Relaxed surfaces of Ca3Sr2Si2N6 (C2/c)

Miller indices refer to the conventional cell with roughly a = 9.8 Å, b = 6.3 Å, c = 12.9 Å, beta = 98.6°. A slab's termination, or an adsorbate's site, needn't be the most stable one. Unless it was free, the lattice is the bulk crystal's, which may come from another functional.

A (11-1) slab (18 Ca, 36 N, 12 Si and 12 Sr atoms), relaxed in r2SCAN:
78
Lattice="5.8242 0 0 0.7549 13.4542 0 0 0 30.5103" pbc="T T F"
Ca 2.835 3.685 7.751
N 0.958 2.41 8.13
Sr 4.958 0.538 8.585
Sr 2.033 7.229 8.839
N 3.845 5.399 8.952
N 5.34 8.066 9.309
Si 1.832 1.641 9.409
N 3.415 2.353 9.533
N 2.595 13.338 9.523
Ca 5.435 3.586 9.605
Ca 0.677 10.312 9.639
Si 4.883 6.439 9.884
N 2.706 9.442 10.069
N 0.486 5.634 10.518
Si 4.208 8.708 10.55
Ca 3.732 11.595 10.784
N 5.905 12.678 10.763
N 0.81 1.818 10.949
Ca 2.499 4.474 10.91
Si 0.859 0.015 11.012
N 3.851 7.09 11.264
N 5.165 9.763 11.526
Sr 3.831 1.246 11.855
Sr 1.317 7.939 11.871
N 2.448 12.906 12.433
Ca 5.087 5.465 12.7
Ca 6.441 11.285 12.75
N 3.261 3.827 13.037
Sr 1.174 2.031 13.58
Sr 4.325 8.81 13.728
N 0.404 6.989 14.08
N 1.794 9.568 14.16
Si 4.144 3.263 14.433
N 4.184 1.469 14.54
N 5.677 4.015 14.58
Ca 1.905 5.142 14.624
Ca 3.29 12.372 14.559
N 5.285 11.18 14.922
Si 1.414 8.027 15.006
Si 0.888 10.367 15.504
N 2.842 7.214 15.588
N 1.695 0.924 15.931
Ca 6.222 13.251 15.886
N 3.187 3.47 15.97
Ca 4.836 6.022 15.952
Si 3.228 1.677 16.077
N 0.508 8.826 16.351
N 1.898 11.405 16.43
Sr 3.801 9.583 16.782
Sr 0.373 2.909 16.93
N 4.111 1.112 17.474
Ca 1.685 7.108 17.76
Ca 3.04 12.928 17.81
N 5.679 5.488 18.077
Sr 0.985 10.455 18.64
Sr 3.54 3.693 18.655
N 2.961 8.631 18.984
N 4.276 11.304 19.246
Si 0.689 4.924 19.498
Ca 4.872 0.466 19.6
N 0.737 3.121 19.562
N 2.221 5.715 19.747
Ca 4.395 6.799 19.726
Si 3.919 9.685 19.961
N 1.816 12.759 19.992
N 5.421 8.952 20.441
Si 3.244 11.955 20.626
Ca 1.937 1.353 20.905
Ca 1.625 8.081 20.871
N 3.956 2.587 20.978
N 5.532 5.055 20.988
Si 5.539 3.298 21.101
N 2.787 10.327 21.201
N 4.281 12.995 21.558
Sr 6.093 11.165 21.671
Sr 2.414 4.402 21.926
N 0.59 2.529 22.38
Ca 4.536 1.255 22.759

A (11-1) slab (18 Ca, 36 N, 12 Si and 12 Sr atoms), relaxed in r2SCAN with the first 30 atoms held:
78
Lattice="5.8242 0 0 0.7549 13.4542 0 0 0 30.1838" pbc="T T F"
N 2.424 12.927 12.449
Ca 5.067 5.469 12.717
Ca 6.427 11.278 12.776
N 3.245 3.82 13.044
Sr 1.123 2.022 13.598
Sr 4.34 8.784 13.706
N 0.439 7.007 14.033
N 1.811 9.597 14.175
Si 4.131 3.274 14.445
N 4.225 1.483 14.549
N 5.658 4.043 14.599
Ca 1.907 5.152 14.609
Ca 3.258 12.334 14.567
N 5.266 11.167 14.934
Si 1.434 8.037 14.981
Si 0.868 10.357 15.529
N 2.86 7.226 15.576
N 1.714 0.896 15.911
Ca 4.869 6.059 15.944
Ca 6.22 13.241 15.901
N 3.147 3.456 15.961
Si 3.241 1.665 16.065
N 6.316 8.797 16.335
N 1.863 11.387 16.477
Sr 3.786 9.609 16.805
Sr 0.425 2.918 16.912
N 4.126 1.12 17.467
Ca 1.7 7.116 17.734
Ca 3.06 12.924 17.793
N 5.702 5.466 18.061
Ca 2.78 3.578 7.714
Ca 4.084 9.426 7.731
N 0.903 2.351 8.143
Sr 4.968 0.429 8.449
Sr 1.784 7.053 8.865
N 3.645 5.27 9.073
N 5.105 7.904 9.084
Si 1.806 1.549 9.378
N 3.414 2.183 9.439
N 2.408 13.238 9.52
Ca 5.344 3.498 9.609
Ca 0.982 10.808 9.622
N 2.879 9.538 9.783
Si 4.704 6.355 9.902
N 0.358 5.609 10.501
Si 4.273 8.714 10.463
Ca 3.825 11.66 10.796
Ca 2.32 4.245 10.927
N 5.842 12.784 10.886
N 0.932 1.862 10.98
Si 0.815 0.064 11.07
N 3.821 7.191 11.274
N 5.296 9.756 11.368
Sr 3.765 1.263 11.908
Sr 1.355 7.979 11.883
Sr 3.5 3.589 18.691
Sr 0.986 10.464 18.713
N 2.956 8.526 18.958
N 4.125 11.122 19.022
N 0.819 3.131 19.512
Si 0.704 4.924 19.502
Ca 5.025 0.587 19.722
Ca 4.391 6.767 19.676
N 2.21 5.718 19.8
Si 3.913 9.593 19.917
N 1.859 12.734 20.007
N 5.422 8.928 20.425
Si 3.27 11.847 20.482
N 4.158 2.512 20.939
N 5.409 5.015 20.893
Ca 1.614 8.036 20.878
Si 5.69 3.264 21.082
N 2.77 10.248 21.124
N 4.428 12.774 21.304
Ca 2.277 1.148 21.41
Sr 6.207 11.233 21.819
Sr 2.888 4.409 21.972
N 0.98 2.84 22.287

A (110) slab (12 Ca, 24 N, 8 Si and 8 Sr atoms), relaxed in r2SCAN:
52
Lattice="5.8242 0 0 -1.7022 12.8294 0 0 0 24.9729" pbc="T T F"
Ca 4.392 9.695 7.96
N 0.272 8.319 8.086
Sr 4.777 0.197 8.173
Si 1.631 7.352 8.268
N 1.51 5.695 8.407
N 0.731 1.904 8.514
Ca 2.349 3.54 8.601
Sr 4.711 6.18 8.765
N 0.012 11.915 8.821
N 2.988 8.099 8.939
Si 1.724 0.796 9.364
Ca 1.382 9.975 9.427
N 3.287 1.428 9.709
N 3.408 10.97 9.867
Ca 5.245 2.517 10.333
Si -0.876 11.569 10.345
N 3.764 4.379 10.522
N 0.865 0.41 10.967
Sr 1.902 6.097 10.968
Ca 4.074 8.82 10.992
N -0.012 10.478 11.393
Sr 2.061 12.39 11.54
N -0.663 6.723 11.617
Ca 2.314 2.683 11.803
Si 4.771 4.985 11.786
N 0.378 4.009 12.058
N 2.834 7.926 12.915
Si 4.265 6.951 13.187
Ca 0.898 9.253 13.17
N 3.875 5.213 13.356
Sr -0.552 12.375 13.433
N 3.224 1.458 13.579
Ca 4.962 3.116 13.981
Sr 1.31 5.839 14.005
N 2.347 11.526 14.006
N -0.552 7.557 14.451
Si 4.088 0.367 14.628
Ca 3.792 9.419 14.639
N 5.629 0.966 15.105
N -0.074 10.508 15.264
Ca 1.83 1.961 15.546
Si 1.488 11.14 15.609
N 0.224 3.837 16.033
N 3.2 0.021 16.151
Sr 4.325 5.756 16.208
Ca 0.863 8.395 16.371
N 2.481 10.032 16.459
N 1.702 6.241 16.566
Si 1.581 4.584 16.705
Sr 4.259 11.739 16.8
N 2.94 3.617 16.887
Ca 4.644 2.241 17.013

A (11-2) slab (18 Ca, 36 N, 12 Si and 12 Sr atoms), relaxed in r2SCAN:
78
Lattice="5.8242 0 0 -2.6121 15.9123 0 0 0 27.408" pbc="T T F"
Ca 3.043 13.508 7.992
N 0.317 2.839 8.089
Sr -1.386 10.299 8.21
Ca -0.534 6.473 8.297
N 2.628 15.907 8.343
N 1.906 11.263 8.416
Sr 3.723 2.859 8.469
Si 0.519 1.263 8.567
N -0.707 12.867 8.69
Ca 0.386 15.101 8.831
N 0.425 8.582 8.866
N 3.368 5.377 9.072
Si 1.444 9.874 9.442
Si 0.774 12.257 9.392
N 1.738 0.962 9.769
N 1.732 13.553 10.03
Ca 2.001 7.065 10.064
Sr 1.197 3.821 10.191
N 2.865 9.316 10.312
N -0.091 6.004 10.491
N 0.376 10.918 10.536
Si 4.184 5.232 10.591
Ca 3.136 15.314 10.691
Sr 3.725 11.921 10.872
Ca -0.916 8.362 11.048
N 4.215 3.553 11.228
Ca 2.623 1.209 11.979
N 3.21 5.891 11.965
Ca 1.663 9.879 12.441
Sr 0.932 13.38 12.41
Si 3.27 4.221 12.626
N -1.567 14.227 12.556
N 4.572 0.12 12.73
N 1.739 3.458 12.74
Ca -0.309 2.387 13.029
Sr 0.431 5.676 13.03
N -0.156 8.456 13.287
N 2.818 11.778 13.289
Si -2.45 15.445 13.565
Si -1.982 13.045 13.843
N 1.186 0.8 14.119
N 4.161 4.121 14.121
Sr 3.574 6.902 14.378
Ca -1.511 10.191 14.379
N 2.265 9.119 14.668
N -0.567 12.458 14.678
Si 0.735 8.356 14.782
N 2.959 14.263 14.852
Ca 2.341 2.699 14.967
Sr 0.46 15.11 14.998
N 0.795 6.687 15.443
Ca 1.381 11.369 15.429
N -0.21 9.025 16.18
Ca 4.921 4.215 16.36
Sr 0.28 0.657 16.536
Ca -1.744 13.176 16.717
Si -0.179 7.345 16.817
N 3.628 1.659 16.872
N 4.096 6.573 16.917
N 1.14 3.262 17.096
Sr 2.807 8.756 17.217
Ca 2.003 5.512 17.344
N -0.339 14.937 17.378
N 2.266 11.615 17.639
Si 3.231 0.321 18.016
Si 2.561 2.704 17.966
N 0.636 7.201 18.336
N 3.579 3.996 18.542
Ca 1.006 13.389 18.577
N 2.099 15.623 18.718
Si 3.485 11.315 18.841
Sr 0.282 9.719 18.939
N 2.099 1.314 18.992
Ca 4.538 6.104 19.111
N -1.235 12.583 19.065
Sr 5.39 2.279 19.198
N 3.688 9.738 19.319
Ca -1.65 14.982 19.416

A (111) slab (18 Ca, 36 N, 12 Si and 12 Sr atoms), relaxed in r2SCAN:
78
Lattice="5.8242 0 0 1.6647 14.2808 0 0 0 29.6696" pbc="T T F"
N 1.005 5.302 7.906
Sr 4.717 6.404 7.982
Ca 5.792 3.393 8.609
Ca 4.56 10.941 8.685
Sr 6.372 13.908 8.743
N 3.7 4.369 8.942
N 3.353 12.834 8.92
Si 2.208 5.32 9.089
N 6.627 11.359 9.419
N 0.691 1.309 9.576
N 2.771 6.961 9.699
Ca 1.551 9.036 9.779
Si 2.353 11.859 10.058
Si 3.292 14.197 10.066
Ca 2.624 2.721 10.368
N 3.287 10.489 10.602
N 3.168 0.327 10.717
N 1.451 4.864 10.715
Si 1.786 6.561 11.155
N 2.191 13.199 11.219
Sr 4.655 5.261 11.335
N 6.221 7.619 11.28
Ca 5.263 1.148 11.599
Ca 4.158 8.599 11.746
Sr 5.438 12.24 11.653
N 3.856 2.932 12.387
N 2.772 6.666 12.558
Ca 2.464 0.991 13.213
Sr 1.883 4.383 13.394
Ca 1.313 8.379 13.418
Sr 2.748 11.586 13.351
N 0.407 1.971 13.691
N 5.916 10.548 13.652
Si 4.824 3.007 13.808
N 3.388 9.178 14.174
N 4.91 13.26 14.19
N 5.227 4.648 14.415
Ca 3.973 6.809 14.514
Si 4.912 9.607 14.832
Si 5.789 11.893 14.838
Ca 5.063 0.41 15.155
N 3.809 2.571 15.255
N 5.791 8.24 15.48
N 1.489 12.322 15.496
Si 4.212 4.212 15.861
N 2.805 5.248 15.978
N 4.785 10.952 16.018
Sr 1.329 2.837 16.275
Sr 2.129 9.914 16.318
Ca 3.564 13.121 16.251
Ca 0.748 6.228 16.457
N 0.44 0.553 17.112
N 5.18 4.287 17.282
Ca 6.543 12.901 17.923
Sr 5.263 9.26 18.016
Ca 3.773 6.071 18.071
Sr 4.381 1.958 18.335
N 4.48 13.881 18.39
Si 1.427 0.658 18.514
N 2.686 8.301 18.45
N 1.761 2.355 18.955
N 5.869 6.892 18.952
N 1.589 11.011 19.067
Ca 0.588 4.498 19.301
Si 1.585 7.303 19.604
Si 2.523 9.641 19.612
Ca 3.326 12.464 19.89
N 0.441 0.258 19.97
N 2.521 5.911 20.094
N 4.074 10.141 20.251
Si 1.004 1.899 20.581
N 5.336 2.85 20.727
N 1.524 8.666 20.749
Sr 4.329 7.592 20.926
Ca 6.141 10.559 20.985
Ca 3.244 3.826 21.06
Sr 4.319 0.815 21.688
N 2.207 1.918 21.763
